Relaxed structures from a DFT study of an adlayer of NO on Al-terminated γ-TiAl(110)

They can include metastable forms and reference structures, such as a clean host or a free molecule. Learned potentials proposed many of the starting structures, and made any amorphous part.

A slab (Al48NOTi36), relaxed in rev-vdW-DF2 with the first 48 atoms held:
86
Lattice="12.1905 0 0 -4.0635 11.2331 0 0 0 25" pbc="T T F"
Al 0 1.404 6
Al 4.064 1.404 6
Al 8.127 1.404 6
Al 0 4.212 6
Al 4.064 4.212 6
Al 8.127 4.212 6
Al 0 7.021 6
Al 4.064 7.021 6
Al 8.127 7.021 6
Al 0 9.829 6
Al 4.064 9.829 6
Al 8.127 9.829 6
Ti 2.032 0 7.404
Ti 6.095 0 7.404
Ti 10.159 0 7.404
Ti 2.032 2.808 7.404
Ti 6.095 2.808 7.404
Ti 10.159 2.808 7.404
Ti -2.032 5.617 7.404
Ti 2.032 5.617 7.404
Ti 6.095 5.617 7.404
Ti -2.032 8.425 7.404
Ti 2.032 8.425 7.404
Ti 6.095 8.425 7.404
Al 0 1.404 8.808
Al 4.064 1.404 8.808
Al 8.127 1.404 8.808
Al 0 4.212 8.808
Al 4.064 4.212 8.808
Al 8.127 4.212 8.808
Al 0 7.021 8.808
Al 4.064 7.021 8.808
Al 8.127 7.021 8.808
Al 0 9.829 8.808
Al 4.064 9.829 8.808
Al 8.127 9.829 8.808
Ti 2.032 0 10.212
Ti 6.095 0 10.212
Ti 10.159 0 10.212
Ti 2.032 2.808 10.212
Ti 6.095 2.808 10.212
Ti 10.159 2.808 10.212
Ti -2.032 5.617 10.212
Ti 2.032 5.617 10.212
Ti 6.095 5.617 10.212
Ti -2.032 8.425 10.212
Ti 2.032 8.425 10.212
Ti 6.095 8.425 10.212
Al -0.013 1.419 11.622
Al 4.071 1.401 11.629
Al 8.13 1.391 11.63
Al -0.005 4.218 11.634
Al 4.059 4.195 11.616
Al 8.13 4.223 11.626
Al 4.06 7.025 11.619
Al 8.128 7.029 11.642
Al 0.014 9.82 11.648
Al 4.066 9.831 11.642
Al -0.006 7.028 11.653
Al 8.131 9.817 11.671
Ti 2.004 0.065 13.024
Ti 6.128 2.803 13.013
Ti 10.127 2.819 13.026
Ti 2.072 5.599 13.02
Ti 6.037 5.59 13.003
Ti 10.191 -0.001 13.063
Ti 2.038 2.803 13.053
Ti -2.037 5.636 13.061
Ti 2.043 8.415 13.053
Ti 6.081 8.398 13.072
Ti 2.014 11.229 13.078
Ti -2.05 8.421 13.218
Al -0.009 4.207 14.346
Al 8.014 6.929 14.342
Al -0.032 1.431 14.357
Al 4.132 1.441 14.35
Al 8.136 1.396 14.352
Al 4.064 4.201 14.355
Al 8.113 4.204 14.351
Al 0.091 6.97 14.366
Al 4.057 7.005 14.355
Al 4.071 9.83 14.361
Al 0.229 9.802 14.545
N -1.671 10.039 14.488
Al 7.836 9.786 14.563
O -2.657 9.197 15.118

A slab (Al48NOTi36), relaxed in rev-vdW-DF2 with the first 48 atoms held:
86
Lattice="12.1905 0 0 -4.0635 11.2331 0 0 0 25" pbc="T T F"
Al 0 1.404 6
Al 4.064 1.404 6
Al 8.127 1.404 6
Al 0 4.212 6
Al 4.064 4.212 6
Al 8.127 4.212 6
Al 0 7.021 6
Al 4.064 7.021 6
Al 8.127 7.021 6
Al 0 9.829 6
Al 4.064 9.829 6
Al 8.127 9.829 6
Ti 2.032 0 7.404
Ti 6.095 0 7.404
Ti 10.159 0 7.404
Ti 2.032 2.808 7.404
Ti 6.095 2.808 7.404
Ti 10.159 2.808 7.404
Ti -2.032 5.617 7.404
Ti 2.032 5.617 7.404
Ti 6.095 5.617 7.404
Ti -2.032 8.425 7.404
Ti 2.032 8.425 7.404
Ti 6.095 8.425 7.404
Al 0 1.404 8.808
Al 4.064 1.404 8.808
Al 8.127 1.404 8.808
Al 0 4.212 8.808
Al 4.064 4.212 8.808
Al 8.127 4.212 8.808
Al 0 7.021 8.808
Al 4.064 7.021 8.808
Al 8.127 7.021 8.808
Al 0 9.829 8.808
Al 4.064 9.829 8.808
Al 8.127 9.829 8.808
Ti 2.032 0 10.212
Ti 6.095 0 10.212
Ti 10.159 0 10.212
Ti 2.032 2.808 10.212
Ti 6.095 2.808 10.212
Ti 10.159 2.808 10.212
Ti -2.032 5.617 10.212
Ti 2.032 5.617 10.212
Ti 6.095 5.617 10.212
Ti -2.032 8.425 10.212
Ti 2.032 8.425 10.212
Ti 6.095 8.425 10.212
Al 0.005 1.407 11.647
Al 4.072 1.401 11.625
Al 0 4.222 11.637
Al 4.072 4.222 11.62
Al 8.121 4.192 11.64
Al 0 7.01 11.637
Al 4.07 7.027 11.623
Al 8.123 7.025 11.628
Al 0.004 9.809 11.623
Al 8.128 9.828 11.632
Al 4.062 9.853 11.64
Al 8.123 1.404 11.66
Ti 2.053 2.832 13.047
Ti 6.107 5.619 13.016
Ti 10.105 5.604 13.048
Ti 2.057 8.418 13.027
Ti 6.071 8.45 13.03
Ti -2.009 11.209 13.046
Ti 6.017 0.004 13.085
Ti 10.19 0.013 13.095
Ti 6.019 2.793 13.084
Ti 10.188 2.808 13.096
Ti 2.073 5.621 13.053
Ti -2.031 8.412 13.057
Al 0.01 7.004 14.35
Al 8.095 1.404 14.372
Al 8.098 4.191 14.36
Al -0.019 4.26 14.352
Al 4.101 4.26 14.364
Al 4.085 7.039 14.364
Al 8.108 7.02 14.362
Al 0.024 9.765 14.36
Al 8.104 9.795 14.358
Al 4.051 9.853 14.356
Al -0.011 1.409 14.481
N 1.97 1.405 14.455
Al 4.224 1.399 14.649
O 2.752 1.4 15.703

A slab (Al48NOTi36), relaxed in rev-vdW-DF2 with the first 48 atoms held:
86
Lattice="12.1905 0 0 -4.0635 11.2331 0 0 0 25" pbc="T T F"
Al 0 1.404 6
Al 4.064 1.404 6
Al 8.127 1.404 6
Al 0 4.212 6
Al 4.064 4.212 6
Al 8.127 4.212 6
Al 0 7.021 6
Al 4.064 7.021 6
Al 8.127 7.021 6
Al 0 9.829 6
Al 4.064 9.829 6
Al 8.127 9.829 6
Ti 2.032 0 7.404
Ti 6.095 0 7.404
Ti 10.159 0 7.404
Ti 2.032 2.808 7.404
Ti 6.095 2.808 7.404
Ti 10.159 2.808 7.404
Ti -2.032 5.617 7.404
Ti 2.032 5.617 7.404
Ti 6.095 5.617 7.404
Ti -2.032 8.425 7.404
Ti 2.032 8.425 7.404
Ti 6.095 8.425 7.404
Al 0 1.404 8.808
Al 4.064 1.404 8.808
Al 8.127 1.404 8.808
Al 0 4.212 8.808
Al 4.064 4.212 8.808
Al 8.127 4.212 8.808
Al 0 7.021 8.808
Al 4.064 7.021 8.808
Al 8.127 7.021 8.808
Al 0 9.829 8.808
Al 4.064 9.829 8.808
Al 8.127 9.829 8.808
Ti 2.032 0 10.212
Ti 6.095 0 10.212
Ti 10.159 0 10.212
Ti 2.032 2.808 10.212
Ti 6.095 2.808 10.212
Ti 10.159 2.808 10.212
Ti -2.032 5.617 10.212
Ti 2.032 5.617 10.212
Ti 6.095 5.617 10.212
Ti -2.032 8.425 10.212
Ti 2.032 8.425 10.212
Ti 6.095 8.425 10.212
Al -0.003 1.394 11.625
Al 4.067 1.421 11.615
Al 8.132 1.398 11.635
Al -0.003 4.226 11.63
Al 4.056 4.216 11.629
Al 8.14 4.197 11.622
Al -0.002 7.018 11.642
Al 4.051 7.03 11.648
Al 0.003 9.824 11.619
Al 8.127 9.82 11.641
Al 8.123 7.032 11.671
Al 4.07 9.823 11.653
Ti 2.089 0.025 13.001
Ti 6.053 0.018 13.021
Ti 2 2.814 13.011
Ti 10.193 2.797 13.026
Ti 6.124 5.549 13.022
Ti 6.087 2.813 13.053
Ti 2.049 5.621 13.077
Ti 10.126 5.616 13.062
Ti 2.02 8.435 13.053
Ti -2.018 8.451 13.071
Ti 6.104 11.214 13.062
Ti 6.112 8.431 13.219
Al 8.136 1.409 14.346
Al 3.994 4.176 14.35
Al 8.241 9.92 14.342
Al 0.016 1.413 14.352
Al 4.061 1.415 14.354
Al -0.008 4.22 14.351
Al 8.159 4.183 14.357
Al -0.008 7.019 14.361
Al 0.005 9.844 14.354
Al 3.973 9.882 14.366
N 5.737 6.811 14.485
Al 3.837 7.047 14.543
Al 8.418 7.063 14.564
O 6.722 7.65 15.119

A slab (Al48N4O4Ti36), relaxed in rev-vdW-DF2 with the first 48 atoms held:
92
Lattice="12.1905 0 0 -4.0635 11.2331 0 0 0 25" pbc="T T F"
Al 0 1.404 6
Al 4.064 1.404 6
Al 8.127 1.404 6
Al 0 4.212 6
Al 4.064 4.212 6
Al 8.127 4.212 6
Al 0 7.021 6
Al 4.064 7.021 6
Al 8.127 7.021 6
Al 0 9.829 6
Al 4.064 9.829 6
Al 8.127 9.829 6
Ti 2.032 0 7.404
Ti 6.095 0 7.404
Ti 10.159 0 7.404
Ti 2.032 2.808 7.404
Ti 6.095 2.808 7.404
Ti 10.159 2.808 7.404
Ti -2.032 5.617 7.404
Ti 2.032 5.617 7.404
Ti 6.095 5.617 7.404
Ti -2.032 8.425 7.404
Ti 2.032 8.425 7.404
Ti 6.095 8.425 7.404
Al 0 1.404 8.808
Al 4.064 1.404 8.808
Al 8.127 1.404 8.808
Al 0 4.212 8.808
Al 4.064 4.212 8.808
Al 8.127 4.212 8.808
Al 0 7.021 8.808
Al 4.064 7.021 8.808
Al 8.127 7.021 8.808
Al 0 9.829 8.808
Al 4.064 9.829 8.808
Al 8.127 9.829 8.808
Ti 2.032 0 10.212
Ti 6.095 0 10.212
Ti 10.159 0 10.212
Ti 2.032 2.808 10.212
Ti 6.095 2.808 10.212
Ti 10.159 2.808 10.212
Ti -2.032 5.617 10.212
Ti 2.032 5.617 10.212
Ti 6.095 5.617 10.212
Ti -2.032 8.425 10.212
Ti 2.032 8.425 10.212
Ti 6.095 8.425 10.212
Al 4.073 1.412 11.634
Al 0.006 4.217 11.639
Al 4.034 4.192 11.627
Al 8.134 4.203 11.617
Al -0.012 7.008 11.636
Al 8.142 7.019 11.635
Al 0.005 9.832 11.614
Al 4.073 9.838 11.608
Al 8.118 9.792 11.627
Al 0.017 1.427 11.652
Al 8.132 1.409 11.654
Al 4.056 7.027 11.658
Ti 6.081 0.006 13.05
Ti 6.113 2.839 13.032
Ti 6.016 5.594 13.008
Ti 10.123 5.598 13.044
Ti -1.998 8.433 13.03
Ti 2.09 8.47 13.025
Ti -2.089 11.213 13.006
Ti 6.077 11.169 13.029
Ti 2.023 2.82 13.2
Ti 10.167 2.766 13.17
Ti 2.038 5.608 13.189
Ti 6.112 8.435 13.211
Al 4.185 4.183 14.32
Al -0.099 4.274 14.308
Al 8.101 4.255 14.31
Al -0.008 9.842 14.319
Al 8.265 9.803 14.337
Al 3.978 9.903 14.304
N 2.458 1.215 14.481
Al 0.052 1.309 14.524
Al 4.342 1.42 14.521
Al 7.795 1.438 14.535
N 6.512 6.834 14.47
Al -0.275 7.029 14.507
Al 8.4 7.029 14.514
N 1.609 7.213 14.471
N 10.372 1.193 14.553
Al 4.053 7.041 14.568
O 9.424 2.085 15.145
O 1.556 2.059 15.264
O 2.496 6.372 15.259
O 5.627 7.671 15.266

A slab (Al48N4O4Ti36), relaxed in rev-vdW-DF2 with the first 48 atoms held:
92
Lattice="12.1905 0 0 -4.0635 11.2331 0 0 0 25" pbc="T T F"
Al 0 1.404 6
Al 4.064 1.404 6
Al 8.127 1.404 6
Al 0 4.212 6
Al 4.064 4.212 6
Al 8.127 4.212 6
Al 0 7.021 6
Al 4.064 7.021 6
Al 8.127 7.021 6
Al 0 9.829 6
Al 4.064 9.829 6
Al 8.127 9.829 6
Ti 2.032 0 7.404
Ti 6.095 0 7.404
Ti 10.159 0 7.404
Ti 2.032 2.808 7.404
Ti 6.095 2.808 7.404
Ti 10.159 2.808 7.404
Ti -2.032 5.617 7.404
Ti 2.032 5.617 7.404
Ti 6.095 5.617 7.404
Ti -2.032 8.425 7.404
Ti 2.032 8.425 7.404
Ti 6.095 8.425 7.404
Al 0 1.404 8.808
Al 4.064 1.404 8.808
Al 8.127 1.404 8.808
Al 0 4.212 8.808
Al 4.064 4.212 8.808
Al 8.127 4.212 8.808
Al 0 7.021 8.808
Al 4.064 7.021 8.808
Al 8.127 7.021 8.808
Al 0 9.829 8.808
Al 4.064 9.829 8.808
Al 8.127 9.829 8.808
Ti 2.032 0 10.212
Ti 6.095 0 10.212
Ti 10.159 0 10.212
Ti 2.032 2.808 10.212
Ti 6.095 2.808 10.212
Ti 10.159 2.808 10.212
Ti -2.032 5.617 10.212
Ti 2.032 5.617 10.212
Ti 6.095 5.617 10.212
Ti -2.032 8.425 10.212
Ti 2.032 8.425 10.212
Ti 6.095 8.425 10.212
Al 4.07 1.411 11.619
Al 0.005 4.205 11.636
Al 4.044 4.207 11.601
Al 8.125 4.18 11.615
Al 0.021 7 11.637
Al 4.059 7.042 11.65
Al -0.006 9.827 11.623
Al 4.057 9.815 11.607
Al 8.123 9.797 11.646
Al 0.018 1.4 11.657
Al 8.128 1.424 11.656
Al 8.146 7.038 11.665
Ti 6.081 0.051 13.007
Ti 6.056 2.872 13.047
Ti 6.034 5.602 12.965
Ti 2.023 8.452 13.003
Ti 6.024 11.161 13.003
Ti 2.061 2.799 13.089
Ti 10.067 5.54 13.054
Ti 2.064 5.602 13.054
Ti -2.069 11.183 13.077
Ti 10.21 2.781 13.216
Ti -1.956 8.399 13.16
Ti 6.086 8.416 13.286
Al 8.061 4.214 14.321
Al 0.091 4.287 14.326
Al 4.083 4.263 14.341
Al 8.169 9.827 14.329
Al 0.161 9.863 14.333
Al 3.907 9.902 14.299
N 10.391 1.191 14.524
Al 0.074 1.276 14.536
N 2.411 1.279 14.479
Al 4.305 1.45 14.503
Al 7.78 1.458 14.524
N -1.59 6.831 14.463
Al 0.302 7.041 14.509
Al 3.721 7.073 14.531
N 6.308 6.782 14.558
Al 8.185 6.926 14.556
O 9.434 2.068 15.136
O -2.486 7.694 15.248
O 5.365 7.663 15.18
O 1.51 2.127 15.274

A slab (Al48N4O4Ti36), relaxed in rev-vdW-DF2 with the first 48 atoms held:
92
Lattice="12.1905 0 0 -4.0635 11.2331 0 0 0 25" pbc="T T F"
Al 0 1.404 6
Al 4.064 1.404 6
Al 8.127 1.404 6
Al 0 4.212 6
Al 4.064 4.212 6
Al 8.127 4.212 6
Al 0 7.021 6
Al 4.064 7.021 6
Al 8.127 7.021 6
Al 0 9.829 6
Al 4.064 9.829 6
Al 8.127 9.829 6
Ti 2.032 0 7.404
Ti 6.095 0 7.404
Ti 10.159 0 7.404
Ti 2.032 2.808 7.404
Ti 6.095 2.808 7.404
Ti 10.159 2.808 7.404
Ti -2.032 5.617 7.404
Ti 2.032 5.617 7.404
Ti 6.095 5.617 7.404
Ti -2.032 8.425 7.404
Ti 2.032 8.425 7.404
Ti 6.095 8.425 7.404
Al 0 1.404 8.808
Al 4.064 1.404 8.808
Al 8.127 1.404 8.808
Al 0 4.212 8.808
Al 4.064 4.212 8.808
Al 8.127 4.212 8.808
Al 0 7.021 8.808
Al 4.064 7.021 8.808
Al 8.127 7.021 8.808
Al 0 9.829 8.808
Al 4.064 9.829 8.808
Al 8.127 9.829 8.808
Ti 2.032 0 10.212
Ti 6.095 0 10.212
Ti 10.159 0 10.212
Ti 2.032 2.808 10.212
Ti 6.095 2.808 10.212
Ti 10.159 2.808 10.212
Ti -2.032 5.617 10.212
Ti 2.032 5.617 10.212
Ti 6.095 5.617 10.212
Ti -2.032 8.425 10.212
Ti 2.032 8.425 10.212
Ti 6.095 8.425 10.212
Al -0.01 1.417 11.611
Al 4.084 1.428 11.65
Al 8.131 1.381 11.611
Al -0.009 4.202 11.614
Al 4.066 4.192 11.631
Al 4.073 7.008 11.626
Al 8.138 7.018 11.634
Al -0.004 9.799 11.622
Al 4.053 9.825 11.64
Al 8.139 4.232 11.658
Al -0.004 7.036 11.682
Al 8.131 9.82 11.65
Ti 2.016 0.062 12.961
Ti 10.099 2.787 12.999
Ti 1.962 5.566 12.984
Ti 6.075 8.418 12.987
Ti 10.183 0.028 13.06
Ti 2.001 2.825 13.113
Ti 6.159 2.76 13.127
Ti 6.052 5.572 13.059
Ti 1.96 11.17 13.063
Ti 10.147 5.625 13.203
Ti -2.065 8.432 13.229
Ti 2.04 8.409 13.195
Al 0.025 1.385 14.335
Al 4.054 4.247 14.328
Al 7.912 7.025 14.286
Al 4.235 9.832 14.335
N 6.449 1.197 14.504
Al 8.339 1.379 14.507
Al 3.863 1.5 14.503
N 10.507 4.001 14.5
Al 0.2 4.181 14.539
Al 7.926 4.299 14.509
N 2.467 6.814 14.453
Al -0.07 7.006 14.473
Al 4.35 7.02 14.524
Al 7.779 9.806 14.523
Al 0.071 9.936 14.466
N -1.818 10.072 14.497
O 5.519 2.105 15.119
O 9.574 4.886 15.146
O -2.753 9.205 15.139
O 1.533 7.674 15.157

A slab (Al48N4O4Ti36), relaxed in rev-vdW-DF2 with the first 48 atoms held:
92
Lattice="12.1905 0 0 -4.0635 11.2331 0 0 0 25" pbc="T T F"
Al 0 1.404 6
Al 4.064 1.404 6
Al 8.127 1.404 6
Al 0 4.212 6
Al 4.064 4.212 6
Al 8.127 4.212 6
Al 0 7.021 6
Al 4.064 7.021 6
Al 8.127 7.021 6
Al 0 9.829 6
Al 4.064 9.829 6
Al 8.127 9.829 6
Ti 2.032 0 7.404
Ti 6.095 0 7.404
Ti 10.159 0 7.404
Ti 2.032 2.808 7.404
Ti 6.095 2.808 7.404
Ti 10.159 2.808 7.404
Ti -2.032 5.617 7.404
Ti 2.032 5.617 7.404
Ti 6.095 5.617 7.404
Ti -2.032 8.425 7.404
Ti 2.032 8.425 7.404
Ti 6.095 8.425 7.404
Al 0 1.404 8.808
Al 4.064 1.404 8.808
Al 8.127 1.404 8.808
Al 0 4.212 8.808
Al 4.064 4.212 8.808
Al 8.127 4.212 8.808
Al 0 7.021 8.808
Al 4.064 7.021 8.808
Al 8.127 7.021 8.808
Al 0 9.829 8.808
Al 4.064 9.829 8.808
Al 8.127 9.829 8.808
Ti 2.032 0 10.212
Ti 6.095 0 10.212
Ti 10.159 0 10.212
Ti 2.032 2.808 10.212
Ti 6.095 2.808 10.212
Ti 10.159 2.808 10.212
Ti -2.032 5.617 10.212
Ti 2.032 5.617 10.212
Ti 6.095 5.617 10.212
Ti -2.032 8.425 10.212
Ti 2.032 8.425 10.212
Ti 6.095 8.425 10.212
Al 0.005 4.206 11.636
Al 4.035 4.197 11.645
Al 8.129 4.226 11.596
Al -0.011 7.03 11.629
Al 8.137 7.026 11.616
Al 0.017 9.832 11.633
Al 8.125 9.816 11.601
Al 4.077 9.851 11.619
Al -0.002 1.42 11.653
Al 4.059 1.418 11.661
Al 8.135 1.375 11.655
Al 4.054 7.008 11.66
Ti 6.19 2.832 13.023
Ti 10.127 2.817 13.002
Ti 10.129 5.651 12.992
Ti -2.035 8.464 13.035
Ti -2.074 11.217 12.995
Ti 6.152 11.177 13.043
Ti 1.976 5.586 13.147
Ti 6.047 5.565 13.083
Ti 6.142 8.402 13.079
Ti 2.121 8.5 13.064
Ti 6.055 0.032 13.237
Ti 1.991 2.794 13.298
Al 4.114 4.176 14.322
Al 8.25 4.211 14.313
Al -0.224 4.25 14.318
Al -0.078 9.81 14.332
Al 4.141 9.838 14.304
Al 8.17 9.854 14.337
N 1.628 7.174 14.435
Al -0.384 1.428 14.542
Al 8.52 1.361 14.535
N 6.462 6.893 14.473
Al -0.271 7.027 14.482
Al 8.364 7.04 14.484
N 2.206 1.139 14.611
Al 4.06 1.414 14.55
N 5.926 1.63 14.597
Al 4.074 6.996 14.574
O 6.891 0.718 15.158
O 1.248 2.057 15.177
O 2.502 6.309 15.219
O 5.589 7.716 15.296

A slab (Al48N6O6Ti36), relaxed in rev-vdW-DF2 with the first 48 atoms held:
96
Lattice="12.1905 0 0 -4.0635 11.2331 0 0 0 25" pbc="T T F"
Al 0 1.404 6
Al 4.064 1.404 6
Al 8.127 1.404 6
Al 0 4.212 6
Al 4.064 4.212 6
Al 8.127 4.212 6
Al 0 7.021 6
Al 4.064 7.021 6
Al 8.127 7.021 6
Al 0 9.829 6
Al 4.064 9.829 6
Al 8.127 9.829 6
Ti 2.032 0 7.404
Ti 6.095 0 7.404
Ti 10.159 0 7.404
Ti 2.032 2.808 7.404
Ti 6.095 2.808 7.404
Ti 10.159 2.808 7.404
Ti -2.032 5.617 7.404
Ti 2.032 5.617 7.404
Ti 6.095 5.617 7.404
Ti -2.032 8.425 7.404
Ti 2.032 8.425 7.404
Ti 6.095 8.425 7.404
Al 0 1.404 8.808
Al 4.064 1.404 8.808
Al 8.127 1.404 8.808
Al 0 4.212 8.808
Al 4.064 4.212 8.808
Al 8.127 4.212 8.808
Al 0 7.021 8.808
Al 4.064 7.021 8.808
Al 8.127 7.021 8.808
Al 0 9.829 8.808
Al 4.064 9.829 8.808
Al 8.127 9.829 8.808
Ti 2.032 0 10.212
Ti 6.095 0 10.212
Ti 10.159 0 10.212
Ti 2.032 2.808 10.212
Ti 6.095 2.808 10.212
Ti 10.159 2.808 10.212
Ti -2.032 5.617 10.212
Ti 2.032 5.617 10.212
Ti 6.095 5.617 10.212
Ti -2.032 8.425 10.212
Ti 2.032 8.425 10.212
Ti 6.095 8.425 10.212
Al 0.016 1.417 11.613
Al 4.074 1.36 11.64
Al 8.116 1.413 11.632
Al 4.099 4.097 11.597
Al -0.013 7.034 11.645
Al 4.057 7.043 11.551
Al 8.136 9.797 11.647
Al 4.071 9.874 11.594
Al 8.128 4.235 11.652
Al -0.003 4.254 11.676
Al 8.129 7.029 11.666
Al 0.014 9.838 11.665
Ti 10.207 0.037 13.027
Ti 10.184 2.845 12.999
Ti 2.286 5.527 12.997
Ti 5.983 5.61 13.008
Ti 6.002 8.408 12.993
Ti -2.144 11.201 13.011
Ti 2.089 2.743 13.123
Ti -1.965 8.416 13.112
Ti 2.111 8.53 13.062
Ti 6.213 0.023 13.168
Ti 6.071 2.693 13.188
Ti 10.057 5.655 13.215
N -0.827 4.293 13.474
Al 3.967 1.256 14.334
N 2.021 7.014 14.259
N 10.42 1.471 14.447
N 6.348 4.299 14.419
N 6.345 7.063 14.41
Al -0.036 9.853 14.364
N 5.986 9.859 14.385
Al 0.171 1.391 14.526
Al 8.204 4.068 14.511
Al 3.919 6.983 14.512
Al 4.048 9.864 14.466
Al 3.809 4.049 14.563
Al 8.073 1.334 14.659
Al 8.225 7.195 14.655
Al 8.561 9.863 14.693
Al 0.16 7.082 14.764
Al 0.445 4.195 14.868
O 8.977 5.602 14.982
O 5.449 3.485 15.182
O 5.383 7.004 15.546
O 6.916 9.707 15.454
O 9.588 1.362 15.652
O 0.068 5.646 15.749

A slab (Al48N6O6Ti36), relaxed in rev-vdW-DF2 with the first 48 atoms held:
96
Lattice="12.1905 0 0 -4.0635 11.2331 0 0 0 25" pbc="T T F"
Al 0 1.404 6
Al 4.064 1.404 6
Al 8.127 1.404 6
Al 0 4.212 6
Al 4.064 4.212 6
Al 8.127 4.212 6
Al 0 7.021 6
Al 4.064 7.021 6
Al 8.127 7.021 6
Al 0 9.829 6
Al 4.064 9.829 6
Al 8.127 9.829 6
Ti 2.032 0 7.404
Ti 6.095 0 7.404
Ti 10.159 0 7.404
Ti 2.032 2.808 7.404
Ti 6.095 2.808 7.404
Ti 10.159 2.808 7.404
Ti -2.032 5.617 7.404
Ti 2.032 5.617 7.404
Ti 6.095 5.617 7.404
Ti -2.032 8.425 7.404
Ti 2.032 8.425 7.404
Ti 6.095 8.425 7.404
Al 0 1.404 8.808
Al 4.064 1.404 8.808
Al 8.127 1.404 8.808
Al 0 4.212 8.808
Al 4.064 4.212 8.808
Al 8.127 4.212 8.808
Al 0 7.021 8.808
Al 4.064 7.021 8.808
Al 8.127 7.021 8.808
Al 0 9.829 8.808
Al 4.064 9.829 8.808
Al 8.127 9.829 8.808
Ti 2.032 0 10.212
Ti 6.095 0 10.212
Ti 10.159 0 10.212
Ti 2.032 2.808 10.212
Ti 6.095 2.808 10.212
Ti 10.159 2.808 10.212
Ti -2.032 5.617 10.212
Ti 2.032 5.617 10.212
Ti 6.095 5.617 10.212
Ti -2.032 8.425 10.212
Ti 2.032 8.425 10.212
Ti 6.095 8.425 10.212
Al 0.014 1.416 11.631
Al 4.074 1.409 11.632
Al 4.061 4.207 11.609
Al 8.122 4.197 11.615
Al 0.015 4.263 11.584
Al 0.018 7.024 11.628
Al 4.054 7.031 11.646
Al 8.147 7.007 11.627
Al 8.097 9.805 11.643
Al -0.003 9.891 11.621
Al 4.048 9.85 11.634
Al 8.132 1.393 11.666
Ti 10.194 2.835 12.972
Ti 2.006 2.853 13.046
Ti 6.083 5.611 13.042
Ti 6.112 8.312 12.983
Ti -2.027 8.543 12.996
Ti 6.072 0.065 13.119
Ti 6.077 2.818 13.072
Ti 10.107 5.554 13.132
Ti 2.07 5.651 13.134
Ti 1.97 8.486 13.067
Ti 1.877 0.025 13.17
Ti 10.239 0.058 13.203
Al 4.121 4.133 14.311
Al 0.031 4.235 14.257
Al 8.087 4.205 14.341
N -1.982 7.058 14.277
N 5.644 9.704 14.312
Al 0.004 9.927 14.327
Al -0.124 7.208 14.439
N 2.158 1.512 14.504
Al 7.996 1.507 14.512
N 9.938 1.584 14.499
N 6.38 6.956 14.517
N 2.302 7.184 14.548
Al 3.804 10.007 14.501
Al 4.224 1.427 14.623
Al 0.165 1.525 14.629
Al 4.122 6.751 14.63
Al 8.303 6.997 14.836
Al 8.428 9.866 14.954
O 6.649 10.374 15.056
O 1.273 6.346 15.237
O 10.859 1.781 15.62
O 5.465 7.212 15.666
O 2.844 1.518 15.805
O 8.456 8.398 15.844

A slab (Al48N6O6Ti36), relaxed in rev-vdW-DF2 with the first 48 atoms held:
96
Lattice="12.1905 0 0 -4.0635 11.2331 0 0 0 25" pbc="T T F"
Al 0 1.404 6
Al 4.064 1.404 6
Al 8.127 1.404 6
Al 0 4.212 6
Al 4.064 4.212 6
Al 8.127 4.212 6
Al 0 7.021 6
Al 4.064 7.021 6
Al 8.127 7.021 6
Al 0 9.829 6
Al 4.064 9.829 6
Al 8.127 9.829 6
Ti 2.032 0 7.404
Ti 6.095 0 7.404
Ti 10.159 0 7.404
Ti 2.032 2.808 7.404
Ti 6.095 2.808 7.404
Ti 10.159 2.808 7.404
Ti -2.032 5.617 7.404
Ti 2.032 5.617 7.404
Ti 6.095 5.617 7.404
Ti -2.032 8.425 7.404
Ti 2.032 8.425 7.404
Ti 6.095 8.425 7.404
Al 0 1.404 8.808
Al 4.064 1.404 8.808
Al 8.127 1.404 8.808
Al 0 4.212 8.808
Al 4.064 4.212 8.808
Al 8.127 4.212 8.808
Al 0 7.021 8.808
Al 4.064 7.021 8.808
Al 8.127 7.021 8.808
Al 0 9.829 8.808
Al 4.064 9.829 8.808
Al 8.127 9.829 8.808
Ti 2.032 0 10.212
Ti 6.095 0 10.212
Ti 10.159 0 10.212
Ti 2.032 2.808 10.212
Ti 6.095 2.808 10.212
Ti 10.159 2.808 10.212
Ti -2.032 5.617 10.212
Ti 2.032 5.617 10.212
Ti 6.095 5.617 10.212
Ti -2.032 8.425 10.212
Ti 2.032 8.425 10.212
Ti 6.095 8.425 10.212
Al -0.048 1.421 11.614
Al 4.06 1.377 11.638
Al 8.147 1.42 11.639
Al 0.008 4.258 11.634
Al 4.061 6.966 11.619
Al 8.097 7.059 11.588
Al 4.089 9.836 11.629
Al 8.137 9.829 11.593
Al 4.093 4.204 11.655
Al 8.15 4.183 11.666
Al 0.018 7.032 11.659
Al -0.001 9.855 11.669
Ti 10.048 5.745 12.917
Ti 1.913 2.787 12.951
Ti 2.077 8.431 12.98
Ti 6.067 8.396 13.026
Ti -2.059 8.497 13.032
Ti 6.172 11.206 13.024
Ti 1.916 0.051 13.088
Ti 6.061 2.709 13.139
Ti 6.132 5.592 13.123
Ti 2.049 11.142 13.234
Ti 10.257 2.98 13.311
Ti 1.994 5.724 13.393
Al 3.953 1.377 14.313
Al 4.149 7.051 14.297
Al 8.195 7.15 14.306
N 2.203 4.033 14.422
Al -0.252 7.211 14.396
Al 8.046 1.316 14.455
N 10.275 1.339 14.463
Al 0.065 1.389 14.549
Al 4.041 4.008 14.475
N -1.526 4.611 14.455
Al 4.183 9.779 14.458
N 6.124 9.815 14.474
N 6.45 4.043 14.564
Al 8.235 4.56 14.564
N 2.309 9.52 14.64
Al 8.371 9.844 14.618
Al -0.389 9.931 14.574
Al 0.325 4.175 14.845
O 0.755 5.928 15.055
O 1.32 10.466 15.123
O 5.44 4.934 15.204
O 9.706 3.844 15.3
O 9.399 1.243 15.63
O 6.916 9.825 15.688
